Relaxed structures from a DFT study of the aqueous cleavage of the Ti-O bond of Ti(OH)3-OTi(OH)3 (a cluster model of TiO2) by OH⁻; 3 further explicit waters, hydrolysis

They can include metastable forms and fragments. Learned potentials proposed many of the starting structures.

The reactants' complex (13 H, 11 O and 2 Ti atoms, charge -1, singlet), relaxed in B3LYP-D4 in a continuum of water:
26
pbc="F F F"
O 0.036 1.917 -1.098
Ti 1.417 0.763 -1.721
O 2.896 0.876 -0.563
O 1.866 1.18 -3.272
O 0.787 -1.022 -1.68
Ti -0.235 -2.123 -0.747
O -0.013 -1.732 1.042
O 0.156 -3.895 -1.079
O -1.991 -1.829 -1.169
O -0.08 2.047 1.684
O -1.959 -0.019 1.949
O -2.503 0.814 -0.664
O 1.864 0.054 1.843
H -0.166 2.73 -1.585
H 3.789 1.123 -0.845
H -0.049 2.075 0.698
H 0.731 -1.133 1.335
H 0.846 -4.184 -1.696
H -2.279 -0.881 -1.085
H -0.815 1.428 1.881
H -2.49 -0.355 2.686
H -1.335 -0.744 1.696
H -1.618 1.205 -0.855
H -2.47 0.618 0.297
H 1.225 0.804 1.906
H 2.391 0.286 1.042

The products' complex (13 H, 11 O and 2 Ti atoms, charge -1, singlet), relaxed in B3LYP-D4 in a continuum of water:
26
pbc="F F F"
O 3.364 -1.954 -0.674
Ti 1.788 -1.131 -0.109
O 1.584 -1.329 1.771
O 0.425 -1.832 -0.836
O 1.867 0.685 -0.553
Ti -0.8 1.589 1.863
O 0.816 2.286 1.389
O -0.507 0.03 2.73
O -1.677 2.756 2.98
O -1.739 1.217 0.344
O -0.444 -0.877 -3.232
O -2.151 -1.371 -0.22
O -0.273 1.627 -2.033
H 3.365 -2.755 -1.22
H 2.357 -1.123 2.321
H -2.373 -1.86 0.586
H 1.319 1.746 0.721
H 0.265 -0.531 2.422
H -2.442 3.29 2.715
H -1.968 0.265 0.142
H -1.341 -1.216 -3.365
H -0.131 -1.298 -2.391
H -1.202 -1.606 -0.413
H 1.178 1.043 -1.167
H -0.435 0.792 -2.531
H -0.846 1.557 -1.238
